Relaxed structures: Fm-3m Ar(110) on I-42d CuBS2(101)

4 cells of Ar(110) on 3 of CuBS2(101), with [1-11] along [1-3-1]; the film is strained by +1.9% and −0.6% in the plane and −0.1% along its normal. The learned potential PET-MAD placed the film on the substrate, for up to three pairs of terminations. DFT then relaxed up to 6 Å on each side of the interface, with the rest of the substrate held and the rest of the film rigid, and the same atoms of each slab alone.

The interface (Ar40B30Cu30S60), relaxed in r2SCAN+rVV10:
160
Lattice="7.4615 5.1469 0 -7.4615 5.1469 0 0 0 53.76" pbc="T T F"
S -3.763 3.147 6.877
S 1.211 3.147 6.877
S -1.276 8.294 6.877
S -1.509 1.064 7.506
S -3.996 6.211 7.506
S 0.979 6.211 7.506
B -4.706 4.503 7.694
B 0.268 4.503 7.694
B 5.242 4.503 7.694
B -2.511 2.561 8.182
B 2.464 2.561 8.182
B -0.024 7.708 8.182
S -1.321 4.152 8.524
S 3.653 4.152 8.524
S 1.166 9.299 8.524
Cu -0.063 0.728 9.252
Cu -2.55 5.875 9.252
Cu 2.424 5.875 9.252
S 1.515 2.241 9.84
S -0.972 7.388 9.84
S 4.003 7.388 9.84
Cu -4.967 3.855 10.334
Cu 0.007 3.855 10.334
Cu 4.981 3.855 10.334
S -3.734 5.572 11.147
S 1.241 5.572 11.147
S 6.215 5.572 11.147
B -2.49 1.873 11.466
B 2.484 1.873 11.466
B -0.003 7.02 11.466
S -1.506 3.468 12.001
S 3.468 3.468 12.001
S 0.981 8.615 12.001
B -2.487 5.055 12.546
B 2.487 5.055 12.546
B 0 10.202 12.546
S 1.244 1.368 12.86
S -1.244 6.515 12.86
S 3.731 6.515 12.86
Cu 0 3.083 13.634
Cu -2.487 8.229 13.634
Cu 2.487 8.229 13.634
S -3.468 4.67 14.179
S 1.506 4.67 14.179
S 6.481 4.67 14.179
Cu -4.974 6.257 14.723
Cu 0 6.257 14.723
Cu 4.974 6.257 14.723
S -1.244 2.824 15.498
S 3.731 2.824 15.498
S 1.244 7.971 15.498
B -2.487 4.284 15.812
B 2.487 4.284 15.812
B 0 9.431 15.812
S 0.981 0.725 16.356
S -1.507 5.872 16.356
S 3.468 5.872 16.356
B 0 2.312 16.901
B -2.487 7.459 16.901
B 2.487 7.459 16.901
S -3.731 3.772 17.215
S 1.244 3.772 17.215
S -1.244 8.919 17.215
Cu -4.974 5.486 17.989
Cu 0 5.486 17.989
Cu 4.974 5.486 17.989
S -0.981 1.927 18.534
S -3.468 7.074 18.534
S 1.507 7.074 18.534
Cu -2.487 3.514 19.078
Cu 2.487 3.514 19.078
Cu 0 8.661 19.078
S -6.218 5.228 19.852
S -1.244 5.228 19.852
S 3.731 5.228 19.852
B 0 1.541 20.167
B -2.487 6.688 20.167
B 2.487 6.688 20.167
S -3.994 3.128 20.711
S 0.981 3.128 20.711
S -1.506 8.275 20.711
B -4.974 4.716 21.255
B 0 4.716 21.255
B 4.974 4.716 21.255
S -1.244 1.029 21.57
S -3.731 6.176 21.57
S 1.244 6.176 21.57
Cu -2.487 2.743 22.344
Cu 2.487 2.743 22.344
Cu 0 7.89 22.344
S -5.956 4.333 22.889
S -0.981 4.334 22.889
S 3.994 4.332 22.891
Cu -0.024 0.752 23.445
Cu -2.514 5.898 23.448
Cu 2.464 5.898 23.445
S 1.232 2.47 24.197
S -1.256 7.615 24.197
S 3.718 7.618 24.193
B -4.968 3.933 24.516
B 0.009 3.933 24.515
B 4.982 3.932 24.518
S -4.002 5.518 25.091
S 0.976 5.518 25.086
S 5.95 5.517 25.087
B -2.552 1.95 25.638
B 2.42 1.948 25.648
B -0.063 7.092 25.645
S -1.3 3.449 25.896
S 3.673 3.449 25.907
S 1.185 8.595 25.901
Cu 0.204 0.223 26.476
Cu -2.28 5.37 26.471
Cu 2.695 5.376 26.472
Cu 0.058 2.642 27.304
Cu -2.421 7.783 27.298
Cu 2.551 7.802 27.306
S 1.821 1.518 27.415
S -0.656 6.66 27.413
S 4.314 6.675 27.402
Ar 2.222 4.627 29.709
Ar 6.357 4.67 29.749
Ar -1.405 4.032 29.87
Ar -5.073 4.083 29.986
Ar -3.146 7.073 30.869
Ar 0.789 1.805 31.669
Ar 0.404 6.855 31.701
Ar 4.31 6.78 31.793
Ar -1.073 4.236 33.605
Ar 2.704 4.194 33.567
Ar -4.754 4.357 33.579
Ar -1.036 9.489 33.565
Ar 0.854 1.706 35.418
Ar -2.877 6.853 35.418
Ar 0.854 6.853 35.418
Ar 4.585 6.853 35.418
Ar -4.742 4.28 37.247
Ar -1.011 4.28 37.247
Ar 2.719 4.28 37.247
Ar -1.011 9.427 37.247
Ar 0.854 1.706 39.077
Ar -2.877 6.853 39.077
Ar 0.854 6.853 39.077
Ar 4.585 6.853 39.077
Ar -4.742 4.28 40.906
Ar -1.011 4.28 40.906
Ar 2.719 4.28 40.906
Ar -1.011 9.427 40.906
Ar 0.842 1.701 42.895
Ar -2.889 6.848 42.895
Ar 0.842 6.848 42.895
Ar 4.573 6.848 42.895
Ar -4.75 4.267 44.8
Ar -1.02 4.267 44.8
Ar 2.711 4.267 44.8
Ar -1.02 9.414 44.8
Ar 0.837 1.703 46.708
Ar -2.894 6.849 46.708
Ar 0.837 6.849 46.708
Ar 4.568 6.849 46.708

The strained slab of Fm-3m Ar(110) alone (Ar40), relaxed in r2SCAN+rVV10:
40
Lattice="7.4615 5.1469 0 -7.4615 5.1469 0 0 0 30.24" pbc="T T F"
Ar 2.786 4.248 6.61
Ar -4.706 4.268 6.598
Ar -0.895 4.258 6.598
Ar -0.951 9.408 6.66
Ar 0.93 1.657 8.495
Ar -2.819 6.808 8.502
Ar 0.92 6.823 8.505
Ar 4.655 6.81 8.511
Ar 2.785 4.242 10.398
Ar -4.67 4.253 10.387
Ar -0.939 4.252 10.419
Ar -0.919 9.407 10.434
Ar 0.976 1.689 12.352
Ar -2.754 6.836 12.352
Ar 0.976 6.836 12.352
Ar 4.707 6.836 12.352
Ar -4.62 4.263 14.181
Ar -0.889 4.263 14.181
Ar 2.842 4.263 14.181
Ar -0.889 9.41 14.181
Ar 0.976 1.689 16.011
Ar -2.754 6.836 16.011
Ar 0.976 6.836 16.011
Ar 4.707 6.836 16.011
Ar -4.62 4.263 17.84
Ar -0.889 4.263 17.84
Ar 2.842 4.263 17.84
Ar -0.889 9.41 17.84
Ar 0.965 1.684 19.829
Ar -2.766 6.831 19.829
Ar 0.964 6.831 19.829
Ar 4.695 6.831 19.829
Ar -4.628 4.25 21.735
Ar -0.897 4.25 21.735
Ar 2.833 4.25 21.735
Ar -0.897 9.397 21.735
Ar 0.96 1.686 23.642
Ar -2.771 6.833 23.642
Ar 0.96 6.833 23.642
Ar 4.69 6.833 23.642

The interface (Ar40B30Cu30S60), relaxed in r2SCAN+rVV10:
160
Lattice="7.4615 5.1469 0 -7.4615 5.1469 0 0 0 53.76" pbc="T T F"
S -5.622 5.088 6.663
S -0.648 5.088 6.663
S 4.327 5.088 6.663
Cu -2.4 3.954 6.814
Cu 2.574 3.954 6.814
Cu 0.087 9.101 6.814
Cu 0.241 1.209 7.635
Cu -2.246 6.356 7.635
Cu 2.728 6.356 7.635
S -3.783 3.138 8.184
S 1.191 3.138 8.184
S -1.296 8.284 8.184
B -5.02 4.648 8.429
B -0.045 4.648 8.429
B 4.929 4.648 8.429
S -1.505 1.075 9
S -3.992 6.222 9
S 0.982 6.222 9
B -2.477 2.661 9.561
B 2.497 2.661 9.561
B 0.01 7.808 9.561
S -1.253 4.126 9.871
S 3.721 4.126 9.871
S 1.234 9.273 9.871
Cu -0.012 0.695 10.643
Cu -2.5 5.842 10.643
Cu 2.475 5.842 10.643
S 1.515 2.265 11.187
S -0.973 7.412 11.187
S 4.002 7.412 11.187
Cu -4.974 3.853 11.731
Cu 0 3.853 11.731
Cu 4.974 3.853 11.731
S -3.731 5.567 12.505
S 1.244 5.567 12.505
S 6.218 5.567 12.505
B -2.487 1.881 12.819
B 2.487 1.881 12.819
B 0 7.027 12.819
S -1.506 3.468 13.364
S 3.468 3.468 13.364
S 0.981 8.615 13.364
B -2.487 5.055 13.908
B 2.487 5.055 13.908
B 0 10.202 13.908
S 1.244 1.368 14.223
S -1.244 6.515 14.223
S 3.731 6.515 14.223
Cu 0 3.083 14.997
Cu -2.487 8.229 14.997
Cu 2.487 8.229 14.997
S -3.468 4.67 15.541
S 1.506 4.67 15.541
S 6.481 4.67 15.541
Cu -4.974 6.257 16.086
Cu 0 6.257 16.086
Cu 4.974 6.257 16.086
S -1.244 2.824 16.86
S 3.731 2.824 16.86
S 1.244 7.971 16.86
B -2.487 4.284 17.174
B 2.487 4.284 17.174
B 0 9.431 17.174
S 0.981 0.725 17.719
S -1.507 5.872 17.719
S 3.468 5.872 17.719
B 0 2.312 18.263
B -2.487 7.459 18.263
B 2.487 7.459 18.263
S -3.731 3.772 18.578
S 1.244 3.772 18.578
S -1.244 8.919 18.578
Cu -4.974 5.486 19.352
Cu 0 5.486 19.352
Cu 4.974 5.486 19.352
S -0.981 1.927 19.896
S -3.468 7.074 19.896
S 1.507 7.074 19.896
Cu -2.487 3.514 20.441
Cu 2.487 3.514 20.441
Cu 0 8.661 20.441
S -6.218 5.228 21.215
S -1.244 5.228 21.215
S 3.731 5.228 21.215
B 0 1.541 21.529
B -2.487 6.688 21.529
B 2.487 6.688 21.529
S -3.994 3.128 22.074
S 0.981 3.128 22.074
S -1.506 8.275 22.074
B -4.985 4.723 22.618
B -0.011 4.722 22.617
B 4.965 4.723 22.618
S -1.247 1.025 22.941
S -3.734 6.172 22.941
S 1.239 6.171 22.94
Cu -2.5 2.734 23.753
Cu 2.473 2.734 23.754
Cu -0.017 7.88 23.753
S -5.961 4.348 24.238
S -0.985 4.352 24.238
S 3.99 4.351 24.239
Cu -0.063 0.726 24.841
Cu -2.547 5.876 24.839
Cu 2.428 5.874 24.836
S 1.16 2.45 25.545
S 3.649 7.598 25.544
S -1.323 7.596 25.551
B -5.006 4.033 25.896
B -0.03 4.034 25.896
B 4.946 4.033 25.899
B -2.226 2.097 26.37
B 2.746 2.093 26.372
B 0.262 7.239 26.379
S -4.001 5.532 26.557
S 0.978 5.532 26.557
S 5.948 5.534 26.562
S -1.284 3.446 27.195
S 3.697 3.433 27.2
S 1.217 8.579 27.205
Ar 0.899 1.367 29.474
Ar 3.996 6.555 29.593
Ar -3.054 5.693 30.081
Ar 0.515 5.746 30.18
Ar -1.272 8.868 30.156
Ar 2.859 3.45 31.646
Ar 1.996 8.714 31.619
Ar -1.149 3.243 31.971
Ar 5.248 5.434 33.371
Ar -2.23 6.253 33.625
Ar 1.408 1.008 33.837
Ar 1.527 5.989 33.828
Ar -4.091 3.469 35.612
Ar -0.36 3.469 35.612
Ar 3.371 3.469 35.612
Ar -0.36 8.616 35.612
Ar -5.956 6.043 37.441
Ar -2.225 6.043 37.441
Ar 1.506 6.043 37.441
Ar 5.236 6.043 37.441
Ar -4.091 3.469 39.271
Ar -0.36 3.469 39.271
Ar 3.371 3.469 39.271
Ar -0.36 8.616 39.271
Ar -5.956 6.043 41.1
Ar -2.225 6.043 41.1
Ar 1.506 6.043 41.1
Ar 5.236 6.043 41.1
Ar -4.103 3.464 43.09
Ar -0.372 3.464 43.09
Ar 3.359 3.464 43.09
Ar -0.372 8.611 43.09
Ar -5.964 6.03 44.995
Ar -2.234 6.03 44.995
Ar 1.497 6.03 44.995
Ar 5.228 6.03 44.995
Ar -4.108 3.465 46.903
Ar -0.377 3.465 46.903
Ar 3.354 3.465 46.903
Ar -0.377 8.612 46.903
